Relaxed crystal structures

Nb8Zn (I4/mmm), relaxed in r2SCAN:
{"group": "I4/mmm", "cell": {"a": 9.679, "c": 3.387}, "sites": [["Nb", "8h", 0.336, 0.336, 0], ["Nb", "8i", 0.3291, 0, 0], ["Zn", "2a", 0, 0, 0]]}

Nb2Sn (P42/mnm), relaxed in r2SCAN:
{"group": "P4_2/mnm", "cell": {"a": 10.418, "c": 5.268}, "sites": [["Sn", "2a", 0, 0, 0], ["Nb", "4f", 0.3899, 0.3899, 0], ["Nb", "8i", 0.4616, 0.1293, 0], ["Sn", "8i", 0.7258, 0.067, 0], ["Nb", "8j", 0.18, 0.18, 0.2534]]}

TiNb7 (I4/mmm), relaxed in r2SCAN:
{"group": "I4/mmm", "cell": {"a": 4.671, "c": 13.131}, "sites": [["Ti", "2a", 0, 0, 0], ["Nb", "2b", 0, 0, 0.5], ["Nb", "4e", 0, 0, 0.2472], ["Nb", "8g", 0, 0.5, 0.1259]]}

TiNb7 (I4/mmm), relaxed in LDA:
{"group": "I4/mmm", "cell": {"a": 4.588, "c": 12.891}, "sites": [["Ti", "2a", 0, 0, 0], ["Nb", "2b", 0, 0, 0.5], ["Nb", "4e", 0, 0, 0.2471], ["Nb", "8g", 0, 0.5, 0.1253]]}
